Relaxed structures: In0.9375Ga0.0625As/GaAs0.0625Sb0.9375 on In0.9375Ga0.0625As(110)

Each layer is strained to the substrate's lattice, and an alloy is one quasirandom cell.

Bulk GaAs0.0625Sb0.9375, strained in its (110) plane (GaAs0.0625Sb0.9375), relaxed in r2SCAN+rVV10:
{"group": "Pm", "cell": {"a": 8.62, "b": 8.569, "c": 12.118, "beta": 90.0}, "sites": [["As", "1a", 0.6252, 0, 0.8751], ["Ga", "1a", 0.3743, 0, 0.5001], ["Ga", "1a", 0.3863, 0, 0.9931], ["Ga", "1a", 0.8639, 0, 0.9933], ["Ga", "1a", 0.8743, 0, 0.5], ["Ga", "1b", 0.3747, 0.5, 0.9999], ["Ga", "1b", 0.3766, 0.5, 0.5018], ["Ga", "1b", 0.8733, 0.5, 0.5016], ["Ga", "1b", 0.874, 0.5, 0.9999], ["Ga", "2c", 0.1252, 0.2495, 0.7497], ["Ga", "2c", 0.1254, 0.2479, 0.2477], ["Ga", "2c", 0.6252, 0.25, 0.2497], ["Ga", "2c", 0.6254, 0.2389, 0.7565], ["Sb", "1a", 0.1245, 0, 0.3753], ["Sb", "1a", 0.125, 0, 0.8754], ["Sb", "1a", 0.6244, 0, 0.3753], ["Sb", "1b", 0.1244, 0.5, 0.8752], ["Sb", "1b", 0.1251, 0.5, 0.375], ["Sb", "1b", 0.6245, 0.5, 0.8752], ["Sb", "1b", 0.6249, 0.5, 0.3753], ["Sb", "2c", 0.3772, 0.248, 0.6275], ["Sb", "2c", 0.3773, 0.2479, 0.123], ["Sb", "2c", 0.8732, 0.2481, 0.6273], ["Sb", "2c", 0.8732, 0.2479, 0.1231]]}

A superlattice of the two layers (34 As, 34 Ga, 30 In and 30 Sb atoms), relaxed in r2SCAN:
128
Lattice="8.5687 0 0 0 12.118 0 0 0 34.3814" pbc="T T T"
As 6.423 4.436 1.031
As 2.146 10.494 1.019
As 2.145 4.425 1.052
In 0.002 5.952 1.098
In 4.281 5.969 1.075
As 6.423 10.492 1.06
In 0 12.016 1.068
In 4.284 12.025 1.099
As 8.563 1.381 3.246
In 2.142 2.915 3.23
In 6.425 2.911 3.186
As 0 7.46 3.241
As 4.284 7.46 3.234
In 2.142 8.974 3.177
In 6.426 8.977 3.236
As 4.288 1.384 3.27
As 6.427 4.434 5.338
As 2.141 10.484 5.335
As 2.141 4.475 5.37
In 4.306 5.983 5.407
In 8.547 5.983 5.411
In 4.304 11.972 5.414
In 8.549 11.977 5.404
As 6.427 10.401 5.476
As 0.002 1.404 7.529
As 4.282 1.407 7.528
In 2.141 2.93 7.497
In 6.427 2.921 7.486
As 4.385 7.555 7.529
As 8.469 7.555 7.529
In 2.142 8.981 7.491
Ga 6.428 8.983 7.517
As 6.427 4.43 9.637
As 2.142 4.464 9.632
In 8.55 5.977 9.649
As 6.428 10.415 9.553
As 2.141 10.495 9.637
In 4.303 5.978 9.654
In 4.304 11.984 9.655
In 8.549 11.988 9.667
As 4.294 1.375 11.818
As 8.56 1.371 11.846
In 2.142 2.918 11.777
In 6.427 2.91 11.777
As 0 7.462 11.814
As 4.285 7.464 11.822
In 2.141 8.978 11.775
In 6.428 8.978 11.776
As 6.422 4.438 13.914
As 2.147 4.469 13.918
As 2.145 10.488 13.921
In 4.303 5.989 14.002
In 8.551 5.973 13.983
As 6.425 10.404 14.009
In 4.304 11.978 13.984
In 8.551 11.974 14.025
In 2.14 2.938 16.042
As 4.282 1.412 16.11
In 6.428 2.931 16.055
As 4.386 7.56 16.146
As 8.475 7.56 16.106
In 2.139 9.002 16.076
Ga 6.44 9.001 16.05
As 0.001 1.415 16.165
Ga 4.302 0.075 18.159
Sb 2.123 4.672 18.236
Ga 4.309 6.169 18.187
Ga 8.546 6.202 18.153
Sb 6.447 10.661 18.164
Ga 8.551 0.165 18.285
Sb 6.448 4.629 18.276
Sb 2.123 10.739 18.282
Sb 4.29 1.615 20.312
As 8.563 1.618 20.339
Sb 4.286 7.679 20.35
Sb 8.567 7.684 20.34
Ga 2.047 3.068 20.35
Ga 6.522 3.061 20.397
Ga 2.144 9.2 20.403
Ga 6.424 9.203 20.356
Ga 0.002 0.191 22.401
Ga 4.282 0.12 22.482
Sb 2.124 4.608 22.507
Sb 6.444 4.62 22.528
Ga 4.281 6.134 22.482
Ga 0.003 6.163 22.493
Sb 2.126 10.74 22.526
Sb 6.441 10.744 22.49
Sb 4.282 7.68 24.65
Sb 4.285 1.62 24.654
Sb 8.568 1.61 24.659
Ga 2.134 3.134 24.687
Ga 6.435 3.135 24.696
Sb 0 7.681 24.651
Ga 2.125 9.227 24.693
Ga 6.441 9.228 24.666
Ga 4.285 0.11 26.813
Ga 4.284 6.144 26.817
Ga 8.568 6.175 26.81
Ga 8.567 0.182 26.905
Sb 2.123 4.626 26.855
Sb 6.445 4.626 26.86
Sb 2.127 10.733 26.865
Sb 6.441 10.728 26.853
As 8.568 1.625 28.945
Sb 4.285 1.623 28.963
Ga 2.046 3.063 29
Ga 6.522 3.062 29.001
Sb 0 7.683 28.966
Sb 4.284 7.672 28.958
Ga 2.146 9.199 29.007
Ga 6.422 9.2 29.007
Ga 8.567 0.197 30.984
Ga 4.285 0.113 31.109
Ga 4.285 6.125 31.08
Ga -0.001 6.172 31.115
Sb 2.121 10.742 31.143
Sb 2.12 4.616 31.156
Sb 6.448 4.616 31.151
Sb 6.446 10.738 31.155
Sb 8.567 1.613 33.219
Sb 4.284 7.678 33.221
Sb 4.284 1.62 33.264
Ga 6.431 3.134 33.341
Sb 0 7.676 33.267
Ga 2.134 9.21 33.313
Ga 6.435 9.211 33.341
Ga 2.136 3.133 33.352
